Relaxed surfaces of UTaO5 (Pbcm)

Miller indices refer to the conventional cell with roughly a = 4.0 Å, b = 12.8 Å, c = 7.5 Å. A slab's termination, or an adsorbate's site, needn't be the most stable one. Unless it was free, the lattice is the bulk crystal's, which may come from another functional.

A (011) slab with O2H added as an adsorbate (1 H, 82 O, 16 Ta and 16 U atoms, net moment 1 μB), relaxed in r2SCAN+U with the first 32 atoms held:
115
Lattice="8.1429 0 0 0 14.9282 0 0 0 27.8382" pbc="T T F"
O 0.079 11.88 6.505
O 4.149 11.879 6.505
O 0.067 8.523 6.67
O 4.138 8.522 6.671
O 0.053 0.907 7.229
O 4.124 0.908 7.229
O 2.095 2.875 7.474
O 6.168 2.875 7.473
Ta 0.284 10.298 7.567
O 2.102 10.258 7.618
Ta 4.355 10.298 7.567
O 6.174 10.259 7.617
U 0.025 13.641 7.739
U 4.096 13.641 7.738
O 2.061 13.653 7.757
O 6.132 13.652 7.753
Ta 3.899 2.672 7.854
Ta 7.971 2.671 7.855
O 2.067 6.805 7.919
O 6.139 6.804 7.918
U 0.031 6.959 8.016
U 4.102 6.96 8.017
O 0.065 4.616 8.483
O 4.136 4.617 8.48
O 0.099 8.903 9.144
O 4.171 8.903 9.144
O 0.079 11.729 9.07
O 4.152 11.729 9.071
O 3.953 2.298 9.677
O 8.024 2.297 9.678
O 4.024 14.28 9.858
O 8.093 14.28 9.858
O 0.084 6.554 10.33
O 4.16 6.552 10.327
O 2.095 4.407 10.839
O 6.151 4.405 10.852
U 0.052 4.465 10.862
U 4.123 4.45 10.85
O 2.169 8.409 11.035
Ta 4.438 8.445 11.027
O 6.24 8.409 11.04
Ta 0.367 8.453 11.037
O 1.913 0.923 11.059
Ta 3.715 0.868 11.112
O 5.985 0.918 11.064
Ta 7.788 0.862 11.094
U 0.044 12.305 11.169
U 4.115 12.325 11.161
O 2.081 12.357 11.189
O 6.148 12.359 11.193
O 0.088 10.239 11.76
O 4.153 10.238 11.762
O 3.999 2.427 12.324
O 8.076 2.438 12.298
O 3.966 14.424 12.433
O 8.056 14.422 12.422
O 0.102 7.894 12.928
O 4.156 7.882 12.912
O 4.125 4.942 13.027
O 0.074 4.954 13.012
O 3.972 12.084 13.571
O 8.043 12.069 13.576
Ta 4.413 6.509 14.228
O 2.015 9.935 14.193
O 6.028 9.936 14.157
U 4.022 9.979 14.187
O 2.143 6.475 14.329
O 6.218 6.451 14.282
Ta 0.336 6.551 14.282
U 8.091 9.951 14.283
O 1.89 13.913 14.313
Ta 3.692 13.872 14.31
O 5.959 13.914 14.288
Ta 7.76 13.864 14.28
U 4.017 2.944 14.446
U 8.089 2.947 14.396
O 1.986 2.982 14.461
O 6.049 2.996 14.451
O 3.977 0.847 15.021
O 8.041 0.857 14.989
O 0.03 8.041 15.537
O 4.156 8.018 15.515
O 0.116 5.008 15.626
O 4.196 5.062 15.666
O 8.022 10.703 16.201
O 3.973 13.403 16.19
O 8.021 13.442 16.175
O 4.003 10.573 16.291
O 8.056 2.737 16.907
O 4 2.772 16.928
U 4.031 0.433 17.324
U 8.102 0.44 17.291
O 2.002 0.584 17.399
O 6.056 0.579 17.406
Ta 0.158 4.623 17.442
Ta 4.254 4.689 17.482
O 2.132 8.62 17.503
U 4.007 8.657 17.621
O 6.016 12.049 17.743
O 1.955 12.078 17.69
Ta 7.834 12.057 17.703
O 5.91 8.653 17.751
Ta 3.767 12.027 17.752
O 1.945 4.503 17.867
O 6.06 4.518 17.866
O 8.056 6.473 17.922
U 8.082 8.551 17.97
O 3.99 6.478 18.087
O 8.064 13.808 18.641
O 3.986 13.778 18.668
O 3.91 10.405 18.825
O 8.121 10.481 18.78
O 7.746 8.134 20.078
O 1.015 8.4 20.175
H 1.026 9.339 20.437

A (011) slab with O2H added as an adsorbate (1 H, 82 O, 16 Ta and 16 U atoms, net moment 1 μB), relaxed in r2SCAN+U with the first 32 atoms held:
115
Lattice="8.1429 0 0 0 14.9282 0 0 0 27.8382" pbc="T T F"
O 0.079 11.88 6.505
O 4.149 11.879 6.505
O 0.067 8.523 6.67
O 4.138 8.522 6.671
O 0.053 0.907 7.229
O 4.124 0.908 7.229
O 2.095 2.875 7.474
O 6.168 2.875 7.473
Ta 0.284 10.298 7.567
O 2.102 10.258 7.618
Ta 4.355 10.298 7.567
O 6.174 10.259 7.617
U 0.025 13.641 7.739
U 4.096 13.641 7.738
O 2.061 13.653 7.757
O 6.132 13.652 7.753
Ta 3.899 2.672 7.854
Ta 7.971 2.671 7.855
O 2.067 6.805 7.919
O 6.139 6.804 7.918
U 0.031 6.959 8.016
U 4.102 6.96 8.017
O 0.065 4.616 8.483
O 4.136 4.617 8.48
O 0.099 8.903 9.144
O 4.171 8.903 9.144
O 0.079 11.729 9.07
O 4.152 11.729 9.071
O 3.953 2.298 9.677
O 8.024 2.297 9.678
O 4.024 14.28 9.858
O 8.093 14.28 9.858
O 0.086 6.555 10.328
O 4.16 6.554 10.328
O 2.097 4.408 10.844
O 6.15 4.402 10.841
U 4.124 4.449 10.85
U 0.052 4.462 10.858
O 2.17 8.414 11.037
Ta 4.439 8.446 11.026
O 6.24 8.412 11.034
Ta 0.367 8.456 11.034
O 1.917 0.922 11.066
Ta 3.72 0.872 11.119
O 5.99 0.919 11.07
Ta 7.793 0.866 11.105
U 0.045 12.311 11.164
U 4.116 12.33 11.158
O 2.083 12.359 11.19
O 6.149 12.362 11.191
O 0.084 10.243 11.759
O 4.156 10.241 11.763
O 4.002 2.428 12.328
O 8.078 2.437 12.308
O 3.973 14.422 12.436
O 8.057 14.411 12.423
O 0.087 7.9 12.916
O 4.162 7.892 12.914
O 4.139 4.946 13.026
O 0.058 4.966 12.993
O 3.983 12.081 13.576
O 8.041 12.057 13.589
Ta 4.405 6.506 14.224
O 2.003 9.948 14.16
O 6.026 9.931 14.186
U 4.014 9.982 14.175
Ta 0.337 6.537 14.251
O 2.142 6.46 14.283
O 6.209 6.471 14.296
U 8.087 9.953 14.269
O 1.899 13.903 14.31
Ta 3.7 13.87 14.315
O 5.966 13.909 14.3
Ta 7.768 13.859 14.289
U 8.093 2.937 14.426
U 4.021 2.944 14.461
O 1.995 2.982 14.471
O 6.049 2.987 14.469
O 3.98 0.841 15.027
O 8.053 0.844 14.98
O 4.074 8.012 15.516
O 0.06 8.052 15.501
O 0.123 5.024 15.613
O 4.192 5.072 15.67
O 3.98 13.401 16.197
O 8.048 13.436 16.178
O 3.962 10.557 16.291
O 8.05 10.639 16.259
O 8.075 2.746 16.846
O 4.02 2.778 16.921
U 4.046 0.435 17.324
U 8.118 0.452 17.292
O 2.013 0.59 17.406
O 6.077 0.588 17.398
Ta 0.173 4.664 17.44
Ta 4.266 4.707 17.488
O 6.107 8.695 17.502
U 3.999 8.677 17.592
O 1.906 8.65 17.697
O 1.98 12.083 17.718
O 6.032 12.063 17.724
Ta 7.854 12.066 17.729
U 8.054 8.633 17.839
Ta 3.792 12.028 17.77
O 1.963 4.501 17.866
O 6.077 4.528 17.86
O 8.112 6.488 17.89
O 4.02 6.499 18.088
O 8.075 13.823 18.647
O 4.011 13.789 18.674
O 3.98 10.401 18.825
O 8.123 10.525 18.829
O 7.229 8.199 19.821
O 0.451 8.284 20.241
H 0.509 9.215 20.528

A (011) slab (80 O, 16 Ta and 16 U atoms, net moment 2 μB), relaxed in r2SCAN+U with the first 32 atoms held:
112
Lattice="8.1429 0 0 0 14.9282 0 0 0 27.8382" pbc="T T F"
O 0.079 11.88 6.505
O 4.149 11.879 6.505
O 0.067 8.523 6.67
O 4.138 8.522 6.671
O 0.053 0.907 7.229
O 4.124 0.908 7.229
O 2.095 2.875 7.474
O 6.168 2.875 7.473
Ta 0.284 10.298 7.567
O 2.102 10.258 7.618
Ta 4.355 10.298 7.567
O 6.174 10.259 7.617
U 0.025 13.641 7.739
U 4.096 13.641 7.738
O 2.061 13.653 7.757
O 6.132 13.652 7.753
Ta 3.899 2.672 7.854
Ta 7.971 2.671 7.855
O 2.067 6.805 7.919
O 6.139 6.804 7.918
U 0.031 6.959 8.016
U 4.102 6.96 8.017
O 0.065 4.616 8.483
O 4.136 4.617 8.48
O 0.099 8.903 9.144
O 4.171 8.903 9.144
O 0.079 11.729 9.07
O 4.152 11.729 9.071
O 3.953 2.298 9.677
O 8.024 2.297 9.678
O 4.024 14.28 9.858
O 8.093 14.28 9.858
O 0.09 6.553 10.327
O 4.163 6.553 10.328
O 2.091 4.405 10.839
O 6.158 4.406 10.847
U 0.054 4.454 10.855
U 4.125 4.45 10.853
O 2.176 8.412 11.03
Ta 4.442 8.448 11.027
O 6.243 8.415 11.035
Ta 0.374 8.452 11.028
O 1.916 0.922 11.067
Ta 3.719 0.87 11.118
O 5.987 0.921 11.069
Ta 7.79 0.869 11.114
U 0.045 12.322 11.161
U 4.115 12.327 11.158
O 2.08 12.364 11.187
O 6.15 12.359 11.191
O 0.095 10.243 11.764
O 4.154 10.241 11.763
O 3.999 2.427 12.328
O 8.071 2.431 12.321
O 3.971 14.414 12.43
O 8.049 14.415 12.428
O 0.097 7.891 12.904
O 4.158 7.896 12.912
O 0.074 4.949 13.012
O 4.131 4.95 13.011
O 3.971 12.071 13.577
O 8.046 12.068 13.579
O 6.046 9.938 14.149
Ta 0.343 6.523 14.231
Ta 4.416 6.511 14.22
O 1.999 9.936 14.192
U 4.023 9.978 14.193
U 8.092 9.971 14.221
O 2.149 6.474 14.29
O 6.22 6.451 14.263
O 1.888 13.905 14.307
Ta 3.69 13.866 14.31
O 5.959 13.902 14.299
Ta 7.761 13.864 14.303
U 8.084 2.941 14.45
U 4.012 2.934 14.461
O 1.975 2.978 14.479
O 6.049 2.988 14.475
O 3.974 0.834 15.007
O 8.038 0.844 15.002
O 0.029 8.038 15.479
O 4.154 8.021 15.51
O 0.119 5.064 15.658
O 4.183 5.073 15.654
O 8.025 10.626 16.247
O 3.965 13.401 16.189
O 8.028 13.427 16.187
O 4.003 10.571 16.282
O 3.996 2.764 16.865
O 8.065 2.75 16.896
U 4.029 0.431 17.322
U 8.1 0.435 17.309
O 2.002 0.586 17.412
O 6.052 0.58 17.418
Ta 0.18 4.681 17.477
Ta 4.226 4.69 17.472
O 2.153 8.604 17.619
U 4.03 8.649 17.644
U 8.099 8.652 17.691
O 1.958 12.052 17.698
O 6.017 12.053 17.732
O 5.902 8.613 17.801
Ta 3.775 12.024 17.754
Ta 7.839 12.026 17.752
O 1.987 4.499 17.859
O 6.021 4.501 17.865
O 8.075 6.438 18.108
O 3.996 6.481 18.091
O 3.984 13.778 18.665
O 8.065 13.804 18.654
O 3.954 10.415 18.825
O 8.07 10.471 18.837

A (011) slab with OH added as an adsorbate (1 H, 81 O, 16 Ta and 16 U atoms, net moment 1 μB), relaxed in r2SCAN+U with the first 32 atoms held:
114
Lattice="8.1429 0 0 0 14.9282 0 0 0 27.8382" pbc="T T F"
O 0.079 11.88 6.505
O 4.149 11.879 6.505
O 0.067 8.523 6.67
O 4.138 8.522 6.671
O 0.053 0.907 7.229
O 4.124 0.908 7.229
O 2.095 2.875 7.474
O 6.168 2.875 7.473
Ta 0.284 10.298 7.567
O 2.102 10.258 7.618
Ta 4.355 10.298 7.567
O 6.174 10.259 7.617
U 0.025 13.641 7.739
U 4.096 13.641 7.738
O 2.061 13.653 7.757
O 6.132 13.652 7.753
Ta 3.899 2.672 7.854
Ta 7.971 2.671 7.855
O 2.067 6.805 7.919
O 6.139 6.804 7.918
U 0.031 6.959 8.016
U 4.102 6.96 8.017
O 0.065 4.616 8.483
O 4.136 4.617 8.48
O 0.099 8.903 9.144
O 4.171 8.903 9.144
O 0.079 11.729 9.07
O 4.152 11.729 9.071
O 3.953 2.298 9.677
O 8.024 2.297 9.678
O 4.024 14.28 9.858
O 8.093 14.28 9.858
O 0.085 6.547 10.321
O 4.159 6.546 10.324
O 2.092 4.405 10.846
O 6.158 4.397 10.841
U 0.054 4.458 10.853
U 4.126 4.451 10.854
Ta 0.361 8.432 11.038
Ta 4.44 8.43 11.038
O 6.241 8.408 11.017
O 1.92 0.924 11.069
Ta 3.725 0.872 11.117
O 6.001 0.933 11.079
Ta 7.804 0.867 11.115
O 2.165 8.394 11.052
U 0.05 12.321 11.151
U 4.121 12.322 11.155
O 2.086 12.359 11.183
O 6.154 12.358 11.188
O 0.086 10.237 11.755
O 4.159 10.231 11.766
O 3.995 2.435 12.326
O 8.096 2.437 12.346
O 3.993 14.412 12.417
O 8.063 14.404 12.412
O 0.045 7.884 12.911
O 4.205 7.868 12.919
O 4.146 4.948 13.019
O 0.064 4.966 12.996
O 3.992 12.072 13.564
O 8.069 12.068 13.557
O 2 9.941 14.115
O 2.144 6.492 14.241
U 4.033 9.974 14.17
O 6.07 9.961 14.169
U 8.106 9.974 14.163
Ta 0.341 6.488 14.261
Ta 4.385 6.485 14.288
O 1.91 13.898 14.292
Ta 3.712 13.872 14.296
O 5.983 13.892 14.293
Ta 7.784 13.859 14.292
O 5.957 3.043 14.401
O 6.194 6.418 14.387
U 8.106 2.932 14.464
O 2.118 2.993 14.504
U 4.04 2.973 14.468
O 4.002 0.852 14.931
O 8.07 0.852 14.897
O 0.077 8.074 15.476
O 4.097 8.067 15.482
O 0.197 5.078 15.671
O 4.044 5.055 15.685
O 4 13.466 16.181
O 8.075 13.474 16.178
O 3.987 10.633 16.256
O 8.11 10.643 16.25
O 4.168 2.754 16.645
O 7.972 2.768 16.567
U 4.068 0.491 17.294
U 8.139 0.498 17.3
O 2.024 0.701 17.322
O 6.111 0.605 17.402
O 6.103 8.787 17.52
Ta 4.348 4.69 17.61
Ta 7.941 4.757 17.574
O 2.056 8.656 17.648
U 4.083 8.746 17.597
U 0.007 8.758 17.58
O 1.994 12.115 17.707
Ta 3.811 12.075 17.748
O 6.071 12.128 17.699
Ta 7.89 12.082 17.746
O 4.175 6.503 17.987
O 8.029 6.581 18.005
O 6.132 4.375 18.067
O 4.011 13.873 18.631
O 8.128 13.868 18.63
O 0.922 4.027 18.737
O 4.03 10.512 18.825
O 8.091 10.508 18.819
H 2.297 3.937 18.986
O 3.341 3.948 18.96

A (011) slab with OH added as an adsorbate (1 H, 81 O, 16 Ta and 16 U atoms, net moment 1 μB), relaxed in r2SCAN+U with the first 32 atoms held:
114
Lattice="8.1429 0 0 0 14.9282 0 0 0 27.8382" pbc="T T F"
O 0.079 11.88 6.505
O 4.149 11.879 6.505
O 0.067 8.523 6.67
O 4.138 8.522 6.671
O 0.053 0.907 7.229
O 4.124 0.908 7.229
O 2.095 2.875 7.474
O 6.168 2.875 7.473
Ta 0.284 10.298 7.567
O 2.102 10.258 7.618
Ta 4.355 10.298 7.567
O 6.174 10.259 7.617
U 0.025 13.641 7.739
U 4.096 13.641 7.738
O 2.061 13.653 7.757
O 6.132 13.652 7.753
Ta 3.899 2.672 7.854
Ta 7.971 2.671 7.855
O 2.067 6.805 7.919
O 6.139 6.804 7.918
U 0.031 6.959 8.016
U 4.102 6.96 8.017
O 0.065 4.616 8.483
O 4.136 4.617 8.48
O 0.099 8.903 9.144
O 4.171 8.903 9.144
O 0.079 11.729 9.07
O 4.152 11.729 9.071
O 3.953 2.298 9.677
O 8.024 2.297 9.678
O 4.024 14.28 9.858
O 8.093 14.28 9.858
O 0.075 6.549 10.328
O 4.149 6.55 10.328
O 2.086 4.41 10.85
O 6.15 4.403 10.851
U 0.047 4.454 10.863
U 4.118 4.453 10.861
Ta 0.349 8.432 11.044
Ta 4.425 8.43 11.044
O 6.228 8.407 11.033
O 1.919 0.921 11.067
Ta 3.722 0.88 11.115
O 5.995 0.927 11.076
Ta 7.798 0.888 11.115
O 2.154 8.396 11.059
U 0.047 12.326 11.142
U 4.118 12.329 11.15
O 2.083 12.363 11.18
O 6.151 12.364 11.186
O 0.074 10.241 11.757
O 4.148 10.236 11.767
O 3.996 2.462 12.291
O 8.086 2.464 12.299
O 3.986 14.428 12.429
O 8.062 14.419 12.418
O 0.045 7.892 12.929
O 4.183 7.878 12.937
O 0.058 4.995 13.012
O 4.13 4.979 13.034
O 3.976 12.075 13.569
O 8.06 12.068 13.562
O 1.984 9.953 14.133
U 4.016 9.98 14.17
O 6.053 9.972 14.18
U 8.089 9.979 14.172
Ta 0.316 6.494 14.287
O 2.119 6.503 14.296
Ta 4.365 6.489 14.311
O 1.897 13.902 14.301
Ta 3.699 13.872 14.3
O 5.971 13.887 14.287
Ta 7.77 13.863 14.271
U 4.028 2.993 14.44
O 6.053 3.055 14.437
O 6.174 6.441 14.412
O 2.003 2.969 14.504
U 8.098 2.985 14.467
O 8.047 0.839 14.95
O 3.995 0.848 14.982
O 0.048 8.106 15.49
O 4.079 8.096 15.5
O 0.157 5.073 15.701
O 4.036 5.061 15.724
O 3.993 13.471 16.18
O 8.067 13.483 16.175
O 3.962 10.672 16.273
O 8.087 10.675 16.28
O 7.994 2.72 16.699
O 4.152 2.719 16.767
U 8.129 0.507 17.208
U 4.059 0.574 17.254
O 5.997 0.611 17.325
O 2.121 0.73 17.292
O 6.083 8.831 17.537
Ta 4.335 4.721 17.643
Ta 7.916 4.75 17.614
U 4.062 8.768 17.606
U 8.126 8.762 17.596
O 2.034 8.672 17.658
Ta 3.802 12.101 17.74
O 1.98 12.179 17.741
O 6.064 12.18 17.736
Ta 7.884 12.095 17.758
O 4.192 6.549 17.999
O 7.987 6.606 17.992
O 6.111 4.392 18.125
O 4.001 13.974 18.582
O 8.11 13.974 18.592
O 0.886 4.116 18.835
O 8.081 10.548 18.841
O 4.011 10.558 18.833
O 3.307 4.055 19.012
H 2.27 4.035 19.065

A (011) slab with OH added as an adsorbate (1 H, 81 O, 16 Ta and 16 U atoms, net moment 1 μB), relaxed in r2SCAN+U with the first 32 atoms held:
114
Lattice="8.1429 0 0 0 14.9282 0 0 0 27.8382" pbc="T T F"
O 0.079 11.88 6.505
O 4.149 11.879 6.505
O 0.067 8.523 6.67
O 4.138 8.522 6.671
O 0.053 0.907 7.229
O 4.124 0.908 7.229
O 2.095 2.875 7.474
O 6.168 2.875 7.473
Ta 0.284 10.298 7.567
O 2.102 10.258 7.618
Ta 4.355 10.298 7.567
O 6.174 10.259 7.617
U 0.025 13.641 7.739
U 4.096 13.641 7.738
O 2.061 13.653 7.757
O 6.132 13.652 7.753
Ta 3.899 2.672 7.854
Ta 7.971 2.671 7.855
O 2.067 6.805 7.919
O 6.139 6.804 7.918
U 0.031 6.959 8.016
U 4.102 6.96 8.017
O 0.065 4.616 8.483
O 4.136 4.617 8.48
O 0.099 8.903 9.144
O 4.171 8.903 9.144
O 0.079 11.729 9.07
O 4.152 11.729 9.071
O 3.953 2.298 9.677
O 8.024 2.297 9.678
O 4.024 14.28 9.858
O 8.093 14.28 9.858
O 0.081 6.545 10.32
O 4.156 6.546 10.322
O 2.087 4.404 10.846
O 6.16 4.395 10.839
U 0.052 4.452 10.85
U 4.124 4.455 10.856
Ta 0.358 8.43 11.039
O 2.162 8.396 11.049
Ta 4.435 8.431 11.038
O 6.236 8.406 11.023
O 1.922 0.923 11.066
Ta 3.726 0.87 11.114
O 5.994 0.932 11.077
Ta 7.799 0.867 11.115
U 0.047 12.318 11.154
U 4.118 12.321 11.151
O 2.082 12.356 11.183
O 6.153 12.357 11.185
O 0.08 10.231 11.761
O 4.155 10.231 11.762
O 3.993 2.438 12.339
O 8.09 2.427 12.338
O 3.987 14.411 12.416
O 8.057 14.405 12.412
O 0.048 7.868 12.909
O 4.185 7.872 12.919
O 0.059 4.944 13.012
O 4.145 4.961 13.004
O 3.983 12.069 13.56
O 8.058 12.066 13.559
O 1.991 9.942 14.119
U 4.023 9.972 14.167
O 6.059 9.955 14.168
U 8.096 9.971 14.173
Ta 0.324 6.489 14.271
O 2.126 6.483 14.259
Ta 4.379 6.48 14.282
O 1.902 13.894 14.29
Ta 3.703 13.861 14.292
O 5.968 13.886 14.293
Ta 7.771 13.863 14.292
O 6.149 3.071 14.395
O 6.189 6.429 14.382
U 4.028 2.941 14.465
O 1.903 2.958 14.495
U 8.095 2.961 14.462
O 8.049 0.847 14.904
O 3.994 0.853 14.923
O 0.067 8.073 15.474
O 4.087 8.067 15.481
O 0.162 5.051 15.671
O 4.036 5.07 15.678
O 3.986 13.468 16.18
O 8.066 13.472 16.175
O 3.98 10.633 16.257
O 8.097 10.642 16.254
O 7.962 2.748 16.584
O 4.15 2.77 16.625
U 4.055 0.485 17.301
U 8.125 0.5 17.287
O 2.016 0.698 17.325
O 6.09 0.605 17.395
O 6.106 8.78 17.525
Ta 4.332 4.699 17.594
Ta 7.918 4.738 17.587
O 2.037 8.659 17.644
U 4.074 8.746 17.586
U 8.141 8.754 17.594
O 1.984 12.113 17.707
Ta 3.8 12.073 17.749
O 6.057 12.126 17.698
Ta 7.876 12.085 17.748
O 4.17 6.517 17.974
O 8.033 6.563 18.005
O 6.108 4.37 18.076
O 4 13.867 18.637
O 8.11 13.872 18.627
O 0.869 3.991 18.766
O 4.019 10.504 18.819
O 8.081 10.516 18.823
O 3.304 3.977 18.939
H 2.269 3.937 18.99

A (011) slab with OH added as an adsorbate (1 H, 81 O, 16 Ta and 16 U atoms, net moment 1 μB), relaxed in r2SCAN+U with the first 32 atoms held:
114
Lattice="8.1429 0 0 0 14.9282 0 0 0 27.8382" pbc="T T F"
O 0.079 11.88 6.505
O 4.149 11.879 6.505
O 0.067 8.523 6.67
O 4.138 8.522 6.671
O 0.053 0.907 7.229
O 4.124 0.908 7.229
O 2.095 2.875 7.474
O 6.168 2.875 7.473
Ta 0.284 10.298 7.567
O 2.102 10.258 7.618
Ta 4.355 10.298 7.567
O 6.174 10.259 7.617
U 0.025 13.641 7.739
U 4.096 13.641 7.738
O 2.061 13.653 7.757
O 6.132 13.652 7.753
Ta 3.899 2.672 7.854
Ta 7.971 2.671 7.855
O 2.067 6.805 7.919
O 6.139 6.804 7.918
U 0.031 6.959 8.016
U 4.102 6.96 8.017
O 0.065 4.616 8.483
O 4.136 4.617 8.48
O 0.099 8.903 9.144
O 4.171 8.903 9.144
O 0.079 11.729 9.07
O 4.152 11.729 9.071
O 3.953 2.298 9.677
O 8.024 2.297 9.678
O 4.024 14.28 9.858
O 8.093 14.28 9.858
O 0.076 6.549 10.327
O 4.149 6.55 10.329
O 6.154 4.404 10.849
O 2.082 4.409 10.851
U 0.047 4.454 10.858
U 4.119 4.454 10.864
Ta 0.349 8.431 11.045
Ta 4.426 8.431 11.045
O 6.228 8.407 11.033
O 1.921 0.92 11.069
Ta 3.723 0.889 11.114
O 5.992 0.929 11.074
Ta 7.795 0.88 11.116
O 2.153 8.398 11.058
U 0.045 12.329 11.148
U 4.117 12.326 11.144
O 2.081 12.363 11.182
O 6.151 12.363 11.184
O 0.072 10.238 11.763
O 4.148 10.237 11.765
O 3.994 2.462 12.299
O 8.086 2.461 12.293
O 3.992 14.423 12.42
O 8.053 14.422 12.424
O 0.048 7.884 12.929
O 4.18 7.884 12.936
O 0.055 4.983 13.026
O 4.135 4.989 13.021
O 3.979 12.07 13.565
O 8.055 12.075 13.563
O 1.983 9.957 14.132
U 4.016 9.977 14.175
O 6.053 9.97 14.178
U 8.089 9.984 14.165
Ta 0.314 6.496 14.296
O 2.117 6.5 14.298
Ta 4.367 6.489 14.305
O 1.9 13.901 14.282
Ta 3.699 13.865 14.271
O 5.965 13.889 14.302
Ta 7.767 13.871 14.296
U 8.098 2.986 14.443
O 6.062 3.053 14.441
O 6.177 6.445 14.41
O 1.991 2.968 14.503
U 4.026 2.991 14.466
O 3.989 0.838 14.976
O 8.042 0.847 14.956
O 0.051 8.105 15.495
O 4.077 8.097 15.495
O 0.155 5.065 15.714
O 4.04 5.069 15.71
O 3.98 13.471 16.178
O 8.075 13.477 16.174
O 3.963 10.667 16.28
O 8.086 10.681 16.268
O 4.135 2.734 16.74
O 7.99 2.701 16.724
U 4.048 0.494 17.211
U 8.115 0.588 17.247
O 6.178 0.619 17.338
O 1.912 0.729 17.272
O 6.082 8.836 17.535
Ta 4.332 4.696 17.634
Ta 7.911 4.78 17.627
U 4.063 8.75 17.606
U 8.127 8.785 17.596
O 2.034 8.668 17.664
Ta 7.881 12.115 17.738
O 1.986 12.167 17.749
O 6.059 12.188 17.73
Ta 3.804 12.084 17.76
O 4.187 6.535 17.98
O 7.977 6.619 18.017
O 6.109 4.386 18.123
O 3.999 13.968 18.599
O 8.116 13.977 18.575
O 0.886 4.118 18.829
O 4.014 10.543 18.843
O 8.08 10.56 18.826
O 3.31 4.053 19.017
H 2.275 4.035 19.072

A (011) slab with OH added as an adsorbate (1 H, 81 O, 16 Ta and 16 U atoms, net moment 1 μB), relaxed in r2SCAN+U with the first 32 atoms held:
114
Lattice="8.1429 0 0 0 14.9282 0 0 0 27.8382" pbc="T T F"
O 0.079 11.88 6.505
O 4.149 11.879 6.505
O 0.067 8.523 6.67
O 4.138 8.522 6.671
O 0.053 0.907 7.229
O 4.124 0.908 7.229
O 2.095 2.875 7.474
O 6.168 2.875 7.473
Ta 0.284 10.298 7.567
O 2.102 10.258 7.618
Ta 4.355 10.298 7.567
O 6.174 10.259 7.617
U 0.025 13.641 7.739
U 4.096 13.641 7.738
O 2.061 13.653 7.757
O 6.132 13.652 7.753
Ta 3.899 2.672 7.854
Ta 7.971 2.671 7.855
O 2.067 6.805 7.919
O 6.139 6.804 7.918
U 0.031 6.959 8.016
U 4.102 6.96 8.017
O 0.065 4.616 8.483
O 4.136 4.617 8.48
O 0.099 8.903 9.144
O 4.171 8.903 9.144
O 0.079 11.729 9.07
O 4.152 11.729 9.071
O 3.953 2.298 9.677
O 8.024 2.297 9.678
O 4.024 14.28 9.858
O 8.093 14.28 9.858
O 0.079 6.561 10.326
O 4.157 6.561 10.333
O 2.085 4.414 10.842
O 6.156 4.403 10.839
U 4.121 4.449 10.86
U 0.049 4.451 10.855
Ta 0.354 8.437 11.042
Ta 4.425 8.436 11.037
O 6.227 8.43 11.034
O 1.924 0.916 11.077
Ta 3.727 0.892 11.131
O 5.997 0.926 11.088
Ta 7.802 0.889 11.132
O 2.159 8.411 11.055
U 0.046 12.339 11.14
U 4.116 12.347 11.144
O 2.082 12.369 11.18
O 6.151 12.362 11.185
O 0.082 10.25 11.782
O 4.146 10.249 11.788
O 3.99 2.465 12.296
O 8.089 2.462 12.294
O 3.987 14.401 12.418
O 8.057 14.394 12.417
O 0.042 7.916 12.918
O 4.177 7.932 12.942
O 0.056 5.015 12.986
O 4.138 5.015 12.993
O 8.064 12.04 13.607
O 3.979 12.054 13.599
O 2.096 9.933 14.088
U 4.025 9.979 14.154
O 5.956 9.981 14.158
U 8.098 10 14.178
Ta 0.32 6.489 14.261
O 2.124 6.516 14.263
Ta 4.369 6.483 14.285
O 1.899 13.896 14.29
Ta 3.701 13.894 14.309
O 5.97 13.877 14.29
Ta 7.771 13.895 14.31
O 6.05 3.067 14.436
O 6.179 6.47 14.378
O 1.99 2.973 14.526
U 4.02 2.981 14.489
U 8.089 2.979 14.484
O 8.03 0.837 14.95
O 3.987 0.837 14.972
O 0.054 8.145 15.431
O 4.075 8.123 15.454
O 0.152 5.102 15.681
O 4.049 5.105 15.697
O 3.963 10.647 16.2
O 8.089 10.664 16.19
O 3.981 13.459 16.185
O 8.06 13.474 16.186
O 4.131 2.789 16.717
O 7.969 2.775 16.676
U 4.041 0.514 17.31
U 8.11 0.53 17.304
O 2.004 0.703 17.344
O 6.075 0.61 17.415
O 6.085 8.809 17.487
Ta 4.329 4.699 17.627
Ta 7.907 4.733 17.601
O 2.023 8.652 17.614
U 4.057 8.746 17.585
U 8.121 8.747 17.58
O 1.966 12.116 17.684
Ta 3.783 12.103 17.739
O 6.045 12.129 17.678
Ta 7.864 12.119 17.742
O 4.168 6.545 17.966
O 7.987 6.599 17.96
O 6.101 4.402 18.135
O 3.977 13.858 18.643
O 8.09 13.869 18.64
O 0.872 4.107 18.833
O 4.006 10.509 18.79
O 8.077 10.518 18.784
O 3.306 4.055 19.012
H 2.271 4.037 19.062
